Relaxed structures from a DFT study of the etch step (*C)SiH3 + H(g) → *C• + SiH4(g) (H• breaking the last Si-C back bond, from the Si side; once the site has reacted with 2 H2) on 4H-SiC(0001), with one H on each top Si atom

They can include metastable forms, forms that only their symmetry keeps from distorting, and reference structures, such as a clean host or a free molecule. Many lattices were held, and may come from another functional. Learned potentials proposed many of the starting structures, and made any amorphous part.

A slab (48 C, 25 H and 47 Si atoms, net moment 1 μB), relaxed in r2SCAN+rVV10 with the first 36 atoms held:
120
Lattice="10.6518 0 0 -5.3259 9.2248 0 0 0 27.5" pbc="T T F"
H 0 0 6
H 5.326 0 6
H 2.663 1.537 6
H 7.989 1.537 6
H 0 3.075 6
H 5.326 3.075 6
H -2.663 4.612 6
H 2.663 4.612 6
H 0 6.15 6
H 5.326 6.15 6
H -2.663 7.687 6
H 2.663 7.687 6
C 0 0 7.098
C 5.326 0 7.098
C 2.663 1.537 7.098
C 7.989 1.537 7.098
C 0 3.075 7.098
C 5.326 3.075 7.098
C -2.663 4.612 7.098
C 2.663 4.612 7.098
C 0 6.15 7.098
C 5.326 6.15 7.098
C -2.663 7.687 7.098
C 2.663 7.687 7.098
Si 3.551 0 7.729
Si 8.877 0 7.729
Si 0.888 1.537 7.729
Si 6.214 1.537 7.729
Si -1.775 3.075 7.729
Si 3.551 3.075 7.729
Si 0.888 4.612 7.729
Si 6.213 4.612 7.729
Si -1.775 6.15 7.729
Si 3.551 6.15 7.729
Si -4.438 7.687 7.729
Si 0.888 7.687 7.729
C 0.888 1.537 9.613
C 6.214 1.537 9.614
C -1.775 3.076 9.618
C 3.549 3.075 9.612
C 0.888 4.613 9.614
C 6.215 4.613 9.618
C -1.776 6.148 9.619
C 3.55 6.15 9.613
C -4.438 7.687 9.614
C 0.887 7.687 9.615
C -1.775 9.224 9.615
C 3.552 9.223 9.612
Si 0.001 0 10.242
Si 5.326 0 10.245
Si 2.664 1.537 10.241
Si 7.991 1.535 10.239
Si 0.002 3.075 10.242
Si 5.323 3.076 10.24
Si 2.663 4.613 10.242
Si 0 6.15 10.245
Si 5.325 6.151 10.242
Si -2.663 7.687 10.245
Si 2.662 7.687 10.241
Si -2.663 4.612 10.256
C 0.001 0.001 12.124
C 5.326 0.001 12.129
C 2.665 1.536 12.122
C 7.994 1.534 12.117
C 0.005 3.074 12.121
C 5.32 3.078 12.117
C 2.663 4.614 12.124
C -0.001 6.148 12.126
C 5.323 6.154 12.121
C -2.664 7.686 12.126
C 2.66 7.688 12.122
C -2.662 4.613 12.158
Si 1.777 0 12.757
Si 7.103 0.003 12.76
Si -0.884 1.54 12.756
Si 4.44 1.54 12.76
Si 1.781 3.073 12.755
Si 7.096 3.065 12.753
Si -0.879 4.607 12.769
Si 4.439 4.616 12.756
Si 1.774 6.151 12.757
Si 7.093 6.154 12.77
Si -0.888 7.686 12.763
Si 4.434 7.691 12.755
C 1.777 0.004 14.65
C -0.874 1.541 14.648
C 6.998 2.896 14.598
C 1.8 3.068 14.645
C 4.435 4.625 14.648
C 4.419 7.705 14.645
C 4.434 1.535 14.655
C -0.783 4.595 14.651
C 1.777 6.153 14.65
C 7.034 6.232 14.652
C -0.887 7.688 14.655
C 1.776 9.22 14.655
H -1.79 4.51 15.062
H 7.465 5.319 15.065
Si 0.002 0.001 15.263
Si 5.329 0.005 15.271
Si 2.666 1.536 15.27
Si 8.015 1.525 15.288
Si 0.044 3.052 15.274
Si 5.302 3.091 15.289
Si 2.663 4.615 15.264
Si 0.013 6.161 15.282
Si 5.284 6.177 15.274
Si -2.66 7.705 15.282
Si 2.66 7.69 15.27
H 5.33 0.005 16.762
H 2.66 1.537 16.76
H 8.024 1.524 16.777
H 0.042 3.035 16.764
H 5.297 3.098 16.778
H 2.66 4.611 16.754
H 0.014 6.176 16.771
H 5.269 6.166 16.764
H -2.647 7.714 16.771
H 2.664 7.685 16.76
H 5.326 9.222 16.753
